Crystal record: BeZn3Te3S (R3m)

This crystal was built from BeHg3Te4 (P-43m; itself a constructed crystal) by replacing 25% of the Te by S in an ordered pattern, then replacing Hg by Zn.

Structure relaxed by r2SCAN in our DFT code. Also run on that structure: the hybrid HSE06 (our DFT code). Relaxed separately: PBEsol (our DFT code).

Computing times, on virtual CPUs of a shared AMD EPYC server
Method | k-points | One run
r2SCAN (our DFT code) | 6×6×6 | 79 s on 1 CPU
r2SCAN (VASP) | 6×6×6 | not given
PBEsol (our DFT code) | 6×6×6 | 51 s on 1 CPU
TPSS (VASP) | 6×6×6 | not given
TASK (VASP) | 6×6×6 | not given
HISS+SOC (our DFT code) | 6×6×6 | 8.3 min on 16 CPUs
HSE06 (our DFT code) | 6×6×6 | 1.7 min on 6 CPUs
One run is the wall time to compute the 8-atom cell from scratch, at fixed geometry with those k-points, plus any analysis of its bands, orbitals and charges, which differs between methods.

Spin-orbit coupling is left out of the properties listed below, though the crystal holds Te. The formation energy's elemental references include the S8 molecule.

The crystal is trigonal (R3m). Its primitive cell in fractional coordinates:
a, b, c = 5.819, 5.819, 5.819 Å; α, β, γ = 90.27°, 90.27°, 90.27°
Be 0.0201 0.0201 0.0201
S 0.2376 0.2376 0.2376
Te 0.2388 0.7621 0.7621
Te 0.7621 0.7621 0.2388
Te 0.7621 0.2388 0.7621
Zn 0.0129 0.4832 0.4832
Zn 0.4832 0.0129 0.4832
Zn 0.4832 0.4832 0.0129

Be has 1 S at 2.18 and 3 Te at 2.48 Å; Zn has 1 S at 2.41 and 3 Te at 2.61 to 2.63 Å.

Property | Method and value
Band gap (eV) | r2SCAN gives 1.66, HSE06 gives 2.14, PBEsol gives 1.23
Formation energy (eV/atom) | r2SCAN gives −0.605, PBEsol gives −0.457
Volume per atom (Å³) | r2SCAN gives 24.63, PBEsol gives 24.05
Harmonic-mean electron mass (m_e) | r2SCAN gives 0.261, HSE06 gives 0.259, PBEsol gives 0.244
Harmonic-mean hole mass (m_e) | r2SCAN gives 0.34, HSE06 gives 0.34, PBEsol gives 0.30
Highest TO phonon at Γ (cm⁻¹) | PBEsol gives 443

In r2SCAN the gap is indirect; the valence edge is mainly Te p.

At 0 K, PBEsol finds no imaginary vibration at the zone centre.